Relaxed structures from a DFT study of TaHCp2 adsorbed on N-terminated ε-TaN(10-11)

They can include metastable forms and reference structures, such as a clean host or a free molecule. Learned potentials proposed many of the starting structures, and made any amorphous part.

A slab (10 C, 11 H, 84 N and 85 Ta atoms), relaxed in rev-vdW-DF2 with the first 98 atoms held:
190
Lattice="14.9646 0 0 -5.2147 13.088 0 0 0 27.5" pbc="T T F"
N 11.251 1.442 6
N 1.955 3.312 6
N 7.623 5.182 6
N -1.673 7.051 6
N 3.996 8.921 6
N 9.664 10.791 6
N 0.368 12.661 6
Ta 7.607 0.112 6.553
Ta 13.276 1.981 6.553
Ta 3.98 3.851 6.553
Ta 9.648 5.721 6.553
Ta 0.352 7.59 6.553
Ta 6.02 9.46 6.553
Ta -3.276 11.33 6.553
N 3.023 0.073 6.961
Ta 1.599 1.541 6.961
N 8.692 1.943 6.961
Ta 7.267 3.411 6.961
N -0.604 3.812 6.961
Ta -2.029 5.281 6.961
N 5.064 5.682 6.961
Ta 3.64 7.15 6.961
N 10.732 7.552 6.961
Ta 9.308 9.02 6.961
N 1.436 9.422 6.961
Ta 0.012 10.89 6.961
N 7.105 11.291 6.961
Ta 5.68 12.76 6.961
Ta 4.886 1.101 7.369
Ta 10.555 2.971 7.369
Ta 1.259 4.841 7.369
Ta 6.927 6.711 7.369
Ta -2.369 8.58 7.369
Ta 3.3 10.45 7.369
Ta 8.968 12.32 7.369
N -0.182 1.239 7.922
N 5.487 3.109 7.922
N 11.155 4.979 7.922
N 1.859 6.848 7.922
N 7.527 8.718 7.922
N -1.769 10.588 7.922
N 3.9 12.457 7.922
N 6.716 0.673 8.447
N 12.385 2.542 8.447
N 3.089 4.412 8.447
N 8.757 6.282 8.447
N -0.539 8.151 8.447
N 5.129 10.021 8.447
N -4.167 11.891 8.447
Ta 8.741 1.212 9
Ta -0.555 3.081 9
Ta 5.113 4.951 9
Ta 10.782 6.821 9
Ta 1.486 8.69 9
Ta 7.154 10.56 9
Ta -2.142 12.43 9
Ta 12.029 0.772 9.408
N 4.157 1.173 9.408
Ta 2.733 2.641 9.408
N 9.826 3.043 9.408
Ta 8.401 4.511 9.408
N 0.529 4.912 9.408
Ta -0.895 6.381 9.408
N 6.198 6.782 9.408
Ta 4.773 8.251 9.408
N -3.098 8.652 9.408
Ta 10.442 10.12 9.408
N 2.57 10.521 9.408
Ta 1.146 11.99 9.408
N 8.239 12.391 9.408
Ta 0.352 0.332 9.816
Ta 6.02 2.201 9.816
Ta 11.689 4.071 9.816
Ta 2.393 5.941 9.816
Ta 8.061 7.811 9.816
Ta -1.235 9.68 9.816
Ta 4.433 11.55 9.816
N 10.248 0.469 10.369
N 0.952 2.339 10.369
N 6.62 4.209 10.369
N 12.289 6.078 10.369
N 2.993 7.948 10.369
N 8.661 9.818 10.369
N -0.635 11.688 10.369
N 7.85 1.772 10.894
N -1.446 3.642 10.894
N 4.223 5.512 10.894
N 9.891 7.382 10.894
N 0.595 9.251 10.894
N 6.263 11.121 10.894
N -3.033 12.991 10.894
Ta 4.206 0.442 11.447
Ta 9.875 2.312 11.447
Ta 0.579 4.181 11.447
Ta 6.247 6.051 11.447
Ta -3.049 7.921 11.447
Ta 2.619 9.79 11.447
Ta 8.288 11.66 11.447
Ta 13.172 1.862 11.847
Ta 3.893 3.738 11.847
Ta 9.544 5.61 11.837
N -1.967 9.763 11.819
Ta 2.295 13.084 11.85
N 14.595 0.395 11.865
N 5.301 2.261 11.859
N 10.963 4.144 11.855
N 1.654 6.007 11.882
Ta 0.245 7.485 11.867
N 7.34 7.88 11.86
Ta 5.923 9.343 11.851
Ta -3.386 11.222 11.86
N 3.703 11.61 11.857
Ta 1.486 1.44 12.27
Ta 7.164 3.299 12.267
Ta 12.825 5.166 12.261
Ta 3.514 7.038 12.277
Ta 9.201 8.921 12.28
Ta -0.092 10.785 12.252
Ta 5.561 12.638 12.263
N 11.384 1.556 12.782
N 2.109 3.471 12.812
N 7.775 5.323 12.797
N -1.552 7.194 12.773
N 4.137 9.053 12.793
N 9.801 10.907 12.83
N 0.51 12.8 12.794
N 3.303 0.997 13.344
N 8.978 2.827 13.326
N 5.348 6.589 13.335
N 11.012 8.429 13.317
N 1.712 10.303 13.333
N 7.391 12.165 13.333
N -0.316 4.67 13.394
Ta 5.379 1.605 13.941
Ta 11.037 3.462 13.92
Ta 7.448 7.21 13.947
Ta -1.862 9.085 13.854
Ta 3.782 10.941 13.935
Ta 9.475 12.79 13.937
Ta 1.729 5.343 13.96
Ta 4.994 4.781 14.238
Ta -2.309 12.268 14.246
Ta 8.556 1.035 14.268
N 0.768 1.531 14.327
N 6.466 3.404 14.328
N 12.105 5.242 14.259
N 2.749 7.209 14.319
Ta 1.239 8.559 14.306
N 8.479 9.033 14.331
Ta 6.975 10.368 14.27
N -0.817 10.904 14.29
N 4.831 12.759 14.321
Ta -0.749 2.873 14.369
Ta 10.71 6.702 14.433
Ta 11.932 0.705 14.588
Ta 2.641 2.629 14.615
Ta 8.345 4.496 14.602
Ta -1.016 6.302 14.622
Ta 4.676 8.23 14.599
Ta 1.066 11.958 14.598
Ta 10.444 9.963 14.689
N 3.272 4.495 15.091
N -4.035 11.89 15.135
N 6.811 0.687 15.16
N 12.363 2.508 15.157
N 8.849 6.307 15.186
N 5.224 10.036 15.166
N -0.551 8.251 15.299
C 0.829 4.012 16.14
C 0.646 5.529 16.16
H 11.28 6.702 16.369
Ta -2.501 8.11 16.392
H 1.751 3.617 16.623
H 1.475 6.124 16.559
C -0.427 3.466 16.656
C -0.726 5.794 16.799
H -0.569 2.418 16.933
C -1.313 4.488 16.983
H 10.012 10.189 16.989
H -2.403 11.145 17.052
H 12.636 4.326 17.346
C 10.912 9.635 17.328
C -2.731 10.207 17.487
H -0.79 6.535 17.616
C 10.85 8.475 18.168
H 9.992 7.815 18.264
C -1.984 9.36 18.351
H -0.953 9.511 18.66
C -2.848 8.293 18.766
H -2.575 7.471 19.425

A slab (10 C, 11 H, 84 N and 85 Ta atoms), relaxed in rev-vdW-DF2 with the first 98 atoms held:
190
Lattice="14.9646 0 0 -5.2147 13.088 0 0 0 27.5" pbc="T T F"
N 11.251 1.442 6
N 1.955 3.312 6
N 7.623 5.182 6
N -1.673 7.051 6
N 3.996 8.921 6
N 9.664 10.791 6
N 0.368 12.661 6
Ta 7.607 0.112 6.553
Ta 13.276 1.981 6.553
Ta 3.98 3.851 6.553
Ta 9.648 5.721 6.553
Ta 0.352 7.59 6.553
Ta 6.02 9.46 6.553
Ta -3.276 11.33 6.553
N 3.023 0.073 6.961
Ta 1.599 1.541 6.961
N 8.692 1.943 6.961
Ta 7.267 3.411 6.961
N -0.604 3.812 6.961
Ta -2.029 5.281 6.961
N 5.064 5.682 6.961
Ta 3.64 7.15 6.961
N 10.732 7.552 6.961
Ta 9.308 9.02 6.961
N 1.436 9.422 6.961
Ta 0.012 10.89 6.961
N 7.105 11.291 6.961
Ta 5.68 12.76 6.961
Ta 4.886 1.101 7.369
Ta 10.555 2.971 7.369
Ta 1.259 4.841 7.369
Ta 6.927 6.711 7.369
Ta -2.369 8.58 7.369
Ta 3.3 10.45 7.369
Ta 8.968 12.32 7.369
N -0.182 1.239 7.922
N 5.487 3.109 7.922
N 11.155 4.979 7.922
N 1.859 6.848 7.922
N 7.527 8.718 7.922
N -1.769 10.588 7.922
N 3.9 12.457 7.922
N 6.716 0.673 8.447
N 12.385 2.542 8.447
N 3.089 4.412 8.447
N 8.757 6.282 8.447
N -0.539 8.151 8.447
N 5.129 10.021 8.447
N -4.167 11.891 8.447
Ta 8.741 1.212 9
Ta -0.555 3.081 9
Ta 5.113 4.951 9
Ta 10.782 6.821 9
Ta 1.486 8.69 9
Ta 7.154 10.56 9
Ta -2.142 12.43 9
Ta 12.029 0.772 9.408
N 4.157 1.173 9.408
Ta 2.733 2.641 9.408
N 9.826 3.043 9.408
Ta 8.401 4.511 9.408
N 0.529 4.912 9.408
Ta -0.895 6.381 9.408
N 6.198 6.782 9.408
Ta 4.773 8.251 9.408
N -3.098 8.652 9.408
Ta 10.442 10.12 9.408
N 2.57 10.521 9.408
Ta 1.146 11.99 9.408
N 8.239 12.391 9.408
Ta 0.352 0.332 9.816
Ta 6.02 2.201 9.816
Ta 11.689 4.071 9.816
Ta 2.393 5.941 9.816
Ta 8.061 7.811 9.816
Ta -1.235 9.68 9.816
Ta 4.433 11.55 9.816
N 10.248 0.469 10.369
N 0.952 2.339 10.369
N 6.62 4.209 10.369
N 12.289 6.078 10.369
N 2.993 7.948 10.369
N 8.661 9.818 10.369
N -0.635 11.688 10.369
N 7.85 1.772 10.894
N -1.446 3.642 10.894
N 4.223 5.512 10.894
N 9.891 7.382 10.894
N 0.595 9.251 10.894
N 6.263 11.121 10.894
N -3.033 12.991 10.894
Ta 4.206 0.442 11.447
Ta 9.875 2.312 11.447
Ta 0.579 4.181 11.447
Ta 6.247 6.051 11.447
Ta -3.049 7.921 11.447
Ta 2.619 9.79 11.447
Ta 8.288 11.66 11.447
Ta 5.928 9.343 11.849
N -1.97 9.771 11.814
Ta -3.395 11.222 11.841
N 3.707 11.616 11.848
N 14.595 0.394 11.863
Ta 13.181 1.865 11.856
N 5.299 2.261 11.864
Ta 3.887 3.735 11.856
N 10.965 4.132 11.857
Ta 9.55 5.604 11.851
N 1.657 6.019 11.867
Ta 0.242 7.486 11.861
N 7.343 7.875 11.859
Ta 2.283 13.081 11.86
Ta 1.485 1.438 12.266
Ta 7.156 3.291 12.27
Ta 12.832 5.17 12.269
Ta 3.522 7.044 12.272
Ta 9.199 8.918 12.272
Ta -0.09 10.791 12.253
Ta 5.572 12.648 12.265
N 11.392 1.569 12.793
N 2.096 3.456 12.798
N 7.767 5.31 12.795
N -1.541 7.186 12.809
N 4.143 9.05 12.782
N 9.796 10.921 12.814
N 0.496 12.789 12.804
N 3.302 0.974 13.327
N 8.969 2.813 13.345
N 5.347 6.565 13.335
N 11.009 8.43 13.331
N 1.732 10.289 13.329
N 7.388 12.171 13.341
N -0.319 4.715 13.372
Ta 5.397 1.57 13.947
Ta 11.038 3.465 13.927
Ta 1.753 5.371 13.948
Ta 7.431 7.205 13.931
Ta -1.9 9.098 13.857
Ta 3.814 10.943 13.911
Ta 9.471 12.805 13.937
N -0.878 10.917 14.207
Ta -2.324 12.267 14.248
Ta 8.532 1.004 14.276
N 0.767 1.553 14.325
Ta -0.734 2.902 14.271
N 6.436 3.403 14.328
Ta 4.938 4.767 14.276
N 12.085 5.259 14.296
Ta 10.628 6.641 14.282
N 2.828 7.183 14.345
N 8.473 9.023 14.309
Ta 6.976 10.372 14.275
N 4.846 12.772 14.323
Ta 1.325 8.596 14.445
Ta 11.957 0.737 14.596
Ta 2.661 2.614 14.593
Ta 8.329 4.476 14.597
Ta 4.694 8.205 14.585
Ta -1.05 6.349 14.666
Ta 10.406 10.04 14.651
Ta 1.077 11.822 14.678
N 6.799 0.632 15.166
N 12.471 2.562 15.153
N 3.18 4.441 15.16
N 8.863 6.3 15.157
N -0.56 8.252 15.193
N 5.217 10.037 15.164
N -4.056 11.908 15.151
C 0.929 10.209 16.407
H -1.713 6.604 16.537
Ta -2.038 8.488 16.642
H 9.693 9.586 16.607
C 1.808 9.029 16.705
H 2.899 9.099 16.659
H 1.472 11.165 16.729
C 10.646 9.206 17.066
H 10.173 7.005 17.155
C -0.341 9.962 17.259
C 10.751 7.845 17.534
C 1.16 8.18 17.617
H -0.729 10.839 17.788
H -3.386 11.097 17.83
C -3.503 10.021 17.923
H 1.586 7.253 18.006
C -0.081 8.712 18.005
C 11.666 7.828 18.614
C -2.882 9.171 18.857
H -0.502 8.413 18.964
H 11.976 6.948 19.172
H -2.178 9.493 19.618

A slab (84 N and 84 Ta atoms), relaxed in rev-vdW-DF2 with the first 98 atoms held:
168
Lattice="14.9646 0 0 -5.2147 13.088 0 0 0 22.5" pbc="T T F"
N 11.251 1.442 6
N 1.955 3.312 6
N 7.623 5.182 6
N -1.673 7.051 6
N 3.996 8.921 6
N 9.664 10.791 6
N 0.368 12.661 6
Ta 7.607 0.112 6.553
Ta 13.276 1.981 6.553
Ta 3.98 3.851 6.553
Ta 9.648 5.721 6.553
Ta 0.352 7.59 6.553
Ta 6.02 9.46 6.553
Ta -3.276 11.33 6.553
N 3.023 0.073 6.961
Ta 1.599 1.541 6.961
N 8.692 1.943 6.961
Ta 7.267 3.411 6.961
N -0.604 3.812 6.961
Ta -2.029 5.281 6.961
N 5.064 5.682 6.961
Ta 3.64 7.15 6.961
N 10.732 7.552 6.961
Ta 9.308 9.02 6.961
N 1.436 9.422 6.961
Ta 0.012 10.89 6.961
N 7.105 11.291 6.961
Ta 5.68 12.76 6.961
Ta 4.886 1.101 7.369
Ta 10.555 2.971 7.369
Ta 1.259 4.841 7.369
Ta 6.927 6.711 7.369
Ta -2.369 8.58 7.369
Ta 3.3 10.45 7.369
Ta 8.968 12.32 7.369
N -0.182 1.239 7.922
N 5.487 3.109 7.922
N 11.155 4.979 7.922
N 1.859 6.848 7.922
N 7.527 8.718 7.922
N -1.769 10.588 7.922
N 3.9 12.457 7.922
N 6.716 0.673 8.447
N 12.385 2.542 8.447
N 3.089 4.412 8.447
N 8.757 6.282 8.447
N -0.539 8.151 8.447
N 5.129 10.021 8.447
N -4.167 11.891 8.447
Ta 8.741 1.212 9
Ta -0.555 3.081 9
Ta 5.113 4.951 9
Ta 10.782 6.821 9
Ta 1.486 8.69 9
Ta 7.154 10.56 9
Ta -2.142 12.43 9
Ta 12.029 0.772 9.408
N 4.157 1.173 9.408
Ta 2.733 2.641 9.408
N 9.826 3.043 9.408
Ta 8.401 4.511 9.408
N 0.529 4.912 9.408
Ta -0.895 6.381 9.408
N 6.198 6.782 9.408
Ta 4.773 8.251 9.408
N -3.098 8.652 9.408
Ta 10.442 10.12 9.408
N 2.57 10.521 9.408
Ta 1.146 11.99 9.408
N 8.239 12.391 9.408
Ta 0.352 0.332 9.816
Ta 6.02 2.201 9.816
Ta 11.689 4.071 9.816
Ta 2.393 5.941 9.816
Ta 8.061 7.811 9.816
Ta -1.235 9.68 9.816
Ta 4.433 11.55 9.816
N 10.248 0.469 10.369
N 0.952 2.339 10.369
N 6.62 4.209 10.369
N 12.289 6.078 10.369
N 2.993 7.948 10.369
N 8.661 9.818 10.369
N -0.635 11.688 10.369
N 7.85 1.772 10.894
N -1.446 3.642 10.894
N 4.223 5.512 10.894
N 9.891 7.382 10.894
N 0.595 9.251 10.894
N 6.263 11.121 10.894
N -3.033 12.991 10.894
Ta 4.206 0.442 11.447
Ta 9.875 2.312 11.447
Ta 0.579 4.181 11.447
Ta 6.247 6.051 11.447
Ta -3.049 7.921 11.447
Ta 2.619 9.79 11.447
Ta 8.288 11.66 11.447
N 14.591 0.395 11.857
Ta 13.178 1.866 11.853
N 5.295 2.265 11.857
Ta 3.882 3.736 11.853
N 10.963 4.135 11.857
Ta 9.551 5.606 11.853
N 1.667 6.005 11.857
Ta 0.255 7.475 11.853
N 7.335 7.874 11.857
Ta 5.923 9.345 11.853
N -1.961 9.744 11.857
Ta -3.373 11.215 11.853
N 3.707 11.613 11.857
Ta 2.295 13.085 11.853
Ta 1.487 1.43 12.267
Ta 7.156 3.3 12.267
Ta 12.824 5.17 12.267
Ta 3.527 7.039 12.267
Ta 9.196 8.909 12.267
Ta -0.1 10.779 12.267
Ta 5.568 12.649 12.267
N 11.391 1.575 12.795
N 2.095 3.445 12.795
N 7.763 5.315 12.795
N -1.533 7.184 12.795
N 4.135 9.054 12.795
N 9.803 10.924 12.795
N 0.507 12.794 12.795
N 3.303 0.959 13.339
N 8.971 2.829 13.34
N -0.325 4.698 13.34
N 5.343 6.568 13.34
N 11.011 8.438 13.34
N 1.715 10.308 13.34
N 7.384 12.177 13.34
Ta 5.375 1.609 13.933
Ta 11.044 3.478 13.933
Ta 1.748 5.348 13.933
Ta 7.417 7.218 13.933
Ta -1.881 9.088 13.934
Ta 3.788 10.958 13.933
Ta 9.457 12.827 13.933
Ta 8.555 1.032 14.27
N 0.762 1.557 14.323
Ta -0.741 2.902 14.27
N 6.431 3.427 14.323
Ta 4.928 4.771 14.27
N 12.099 5.296 14.323
Ta 10.597 6.641 14.27
N 2.803 7.166 14.322
Ta 1.3 8.511 14.27
N 8.471 9.035 14.322
Ta 6.968 10.38 14.27
N -0.825 10.906 14.322
Ta -2.328 12.251 14.27
N 4.843 12.776 14.323
Ta 11.951 0.744 14.595
Ta 2.656 2.614 14.595
Ta 8.324 4.484 14.595
Ta -0.972 6.354 14.595
Ta 4.696 8.223 14.595
Ta 10.364 10.093 14.595
Ta 1.068 11.963 14.595
N 6.799 0.702 15.155
N 12.467 2.572 15.155
N 3.171 4.442 15.155
N 8.841 6.311 15.155
N -0.457 8.182 15.155
N 5.212 10.051 15.155
N -4.084 11.92 15.155
